Relaxed structures: Fm-3m ScS(100) on Fm-3m ScSe(100)

9 cells of ScS(100) on 8 of ScSe(100), with [01-1] along [001]; the film is strained by −1.2% and −1.2% in the plane and +0.5% along its normal. The learned potential PET-MAD placed the film on the substrate, for up to three pairs of terminations. DFT then relaxed up to 6 Å on each side of the interface, with the rest of the substrate held and the rest of the film rigid, and the same atoms of each slab alone.

The interface (45 S, 85 Sc and 40 Se atoms), relaxed in r2SCAN+rVV10:
170
Lattice="7.7129 7.7129 0 -7.7129 7.7129 0 0 0 38.4" pbc="T T F"
Se -1.93 5.774 6.914
Se 1.926 5.774 6.914
Se -5.786 9.631 6.914
Se -1.93 9.631 6.914
Se 1.926 9.631 6.914
Se 5.783 9.631 6.914
Se -1.93 13.487 6.914
Se 1.926 13.487 6.914
Sc -0.002 3.846 7.27
Sc -3.858 7.703 7.27
Sc -0.002 7.703 7.27
Sc 3.855 7.703 7.27
Sc -3.858 11.559 7.27
Sc -0.002 11.559 7.27
Sc 3.855 11.559 7.27
Sc -0.002 15.416 7.27
Sc -1.929 5.774 9.696
Sc 1.927 5.774 9.696
Sc -5.785 9.631 9.696
Sc -1.929 9.631 9.696
Sc 1.927 9.631 9.696
Sc 5.784 9.631 9.696
Sc -1.929 13.487 9.696
Sc 1.927 13.487 9.696
Se -0.003 3.847 9.837
Se -3.859 7.703 9.837
Se -0.003 7.703 9.837
Se 3.854 7.703 9.837
Se -3.859 11.56 9.837
Se -0.003 11.56 9.837
Se 3.854 11.56 9.837
Se -0.003 15.416 9.837
Sc 0 0 12.486
Se -1.928 1.928 12.486
Se 1.928 1.928 12.486
Sc -3.856 3.856 12.486
Sc 0 3.856 12.486
Sc 3.856 3.856 12.486
Se -5.785 5.785 12.486
Se -1.928 5.785 12.486
Se 1.928 5.785 12.486
Se 5.785 5.785 12.486
Sc -3.856 7.713 12.486
Sc 0 7.713 12.486
Sc 3.856 7.713 12.486
Se -1.928 9.641 12.486
Se 1.928 9.641 12.486
Sc 0 11.569 12.486
Se -3.854 3.859 15.138
Se 0.001 7.714 15.138
Se 3.858 7.713 15.138
Se 0 11.571 15.138
Se 0.004 0.004 15.225
Sc 1.929 1.929 15.246
Se 0.004 3.856 15.226
Se 3.856 3.856 15.229
Sc -1.927 5.786 15.245
Sc 5.787 5.786 15.245
Se -3.858 7.717 15.227
Sc 1.929 5.806 15.277
Sc -1.907 9.642 15.276
Sc 1.93 9.643 15.281
Sc 5.766 9.643 15.278
Sc 1.93 13.479 15.277
Sc -3.849 3.866 17.724
Sc -0.003 7.711 17.724
Sc 3.865 7.711 17.724
Sc -0.003 11.579 17.724
Se 1.931 1.932 17.913
Se -1.925 5.789 17.928
Se 5.788 5.789 17.927
Se -1.924 1.932 18.023
Sc -0.003 3.867 17.978
Sc 3.866 3.867 17.988
Se -5.782 5.79 18.023
Se 1.931 5.788 18.02
Sc -3.847 7.711 17.98
Sc 7.71 7.711 17.974
Se -1.926 9.645 18.02
Se 1.93 9.645 18.134
S -0.622 4.471 20.796
S 4.466 4.47 20.793
S -3.246 7.095 20.795
S 7.09 7.095 20.797
S 1.922 7.074 21.017
S -0.644 9.639 21.017
Sc 1.922 9.64 20.98
S 4.488 9.639 21.016
S 1.922 12.205 21.016
Sc -0.66 1.926 21.116
S 1.922 1.926 21.072
Sc 1.922 4.508 21.119
Sc -5.791 7.057 21.117
Sc -3.21 9.639 21.119
Sc -3.208 4.51 21.163
Sc -0.661 7.056 21.162
Sc 4.505 7.056 21.163
Sc -0.661 12.222 21.163
Sc -0.641 4.491 23.533
Sc 4.486 4.49 23.532
Sc -3.226 7.076 23.533
Sc 7.071 7.075 23.534
S -0.65 1.927 23.644
Sc 1.922 1.926 23.617
S 1.922 4.498 23.645
S -5.79 7.068 23.644
Sc 1.922 7.068 23.597
S -3.219 9.639 23.645
Sc -0.649 9.639 23.597
S 1.922 9.639 23.618
Sc 4.493 9.639 23.597
Sc 1.922 12.21 23.597
S -3.217 4.5 23.657
S -0.651 7.066 23.657
S 4.496 7.066 23.657
S -0.651 12.213 23.657
Sc -0.649 1.927 26.224
S 1.922 1.927 26.224
Sc -3.22 4.498 26.224
S -0.649 4.498 26.224
Sc 1.922 4.498 26.224
S 4.493 4.498 26.224
Sc -5.791 7.069 26.224
S -3.22 7.069 26.224
Sc -0.649 7.069 26.224
S 1.922 7.069 26.224
Sc 4.493 7.069 26.224
S 7.064 7.069 26.224
Sc -3.22 9.64 26.224
S -0.649 9.64 26.224
Sc 1.922 9.64 26.224
S 4.493 9.64 26.224
Sc -0.649 12.211 26.224
S 1.922 12.211 26.224
S -0.651 1.921 28.771
S -3.222 4.492 28.771
S 1.92 4.492 28.771
S -5.793 7.063 28.771
S -0.651 7.063 28.771
S 4.491 7.063 28.771
S -3.222 9.634 28.771
S 1.92 9.634 28.771
S -0.651 12.205 28.771
Sc 1.921 1.921 28.86
Sc -0.65 4.492 28.86
Sc 4.492 4.492 28.86
Sc -3.221 7.063 28.86
Sc 1.921 7.063 28.86
Sc 7.063 7.063 28.86
Sc -0.65 9.634 28.86
Sc 4.492 9.634 28.86
Sc 1.921 12.205 28.86
Sc -0.652 1.923 31.236
Sc -3.223 4.494 31.236
Sc 1.919 4.494 31.236
Sc -5.794 7.065 31.236
Sc -0.652 7.065 31.236
Sc 4.49 7.065 31.236
Sc -3.223 9.636 31.236
Sc 1.919 9.636 31.236
Sc -0.652 12.207 31.236
S 1.919 1.923 31.562
S -0.652 4.494 31.562
S 4.49 4.494 31.562
S -3.223 7.065 31.562
S 1.919 7.065 31.562
S 7.061 7.065 31.562
S -0.652 9.636 31.562
S 4.49 9.636 31.562
S 1.919 12.207 31.562

The strained slab of Fm-3m ScS(100) alone (45 S and 45 Sc atoms), relaxed in r2SCAN+rVV10:
90
Lattice="7.7129 7.7129 0 -7.7129 7.7129 0 0 0 24" pbc="T T F"
S 1.925 1.93 6.621
S -0.647 4.501 6.621
S 4.496 4.501 6.621
S -3.217 7.072 6.621
S 1.924 7.072 6.621
S 7.066 7.072 6.621
S -0.647 9.643 6.621
S 4.495 9.643 6.621
S 1.924 12.214 6.621
Sc -0.646 1.931 6.989
Sc -3.217 4.501 6.989
Sc 1.924 4.501 6.989
Sc -5.788 7.073 6.989
Sc -0.646 7.072 6.989
Sc 4.495 7.072 6.989
Sc -3.218 9.643 6.989
Sc 1.924 9.643 6.989
Sc -0.647 12.214 6.989
Sc 1.925 1.93 9.324
Sc -0.645 4.501 9.324
Sc 4.496 4.501 9.324
Sc -3.217 7.073 9.324
Sc 1.925 7.073 9.324
Sc 7.068 7.072 9.324
Sc -0.645 9.643 9.324
Sc 4.496 9.643 9.324
Sc 1.925 12.214 9.324
S -0.646 1.93 9.46
S -3.216 4.502 9.46
S 1.926 4.502 9.46
S -5.787 7.072 9.46
S -0.646 7.072 9.46
S 4.497 7.072 9.46
S -3.216 9.643 9.46
S 1.925 9.643 9.46
S -0.646 12.214 9.46
Sc -0.645 1.933 12.005
S 1.926 1.933 12.005
Sc -3.216 4.504 12.005
S -0.645 4.504 12.005
Sc 1.926 4.504 12.005
S 4.497 4.504 12.005
Sc -5.787 7.075 12.005
S -3.216 7.075 12.005
Sc -0.645 7.075 12.005
S 1.926 7.075 12.005
Sc 4.497 7.075 12.005
S 7.068 7.075 12.005
Sc -3.216 9.646 12.005
S -0.645 9.646 12.005
Sc 1.926 9.646 12.005
S 4.497 9.646 12.005
Sc -0.645 12.217 12.005
S 1.926 12.217 12.005
S -0.647 1.928 14.552
Sc 1.925 1.928 14.642
S -3.218 4.499 14.552
Sc -0.646 4.499 14.642
S 1.924 4.499 14.552
Sc 4.496 4.499 14.642
S -5.789 7.07 14.552
Sc -3.217 7.07 14.642
S -0.647 7.07 14.552
Sc 1.925 7.07 14.642
S 4.495 7.069 14.552
Sc 7.067 7.07 14.642
S -3.218 9.641 14.552
Sc -0.646 9.641 14.642
S 1.924 9.64 14.552
Sc 4.496 9.641 14.642
S -0.647 12.211 14.552
Sc 1.925 12.212 14.642
Sc -0.648 1.93 17.017
Sc -3.219 4.501 17.017
Sc 1.923 4.501 17.017
Sc -5.79 7.072 17.017
Sc -0.648 7.072 17.017
Sc 4.494 7.072 17.017
Sc -3.219 9.643 17.017
Sc 1.923 9.643 17.017
Sc -0.648 12.214 17.017
S 1.923 1.929 17.344
S -0.648 4.5 17.344
S 4.494 4.5 17.344
S -3.219 7.071 17.344
S 1.923 7.071 17.344
S 7.064 7.071 17.344
S -0.648 9.642 17.344
S 4.493 9.642 17.344
S 1.923 12.213 17.344
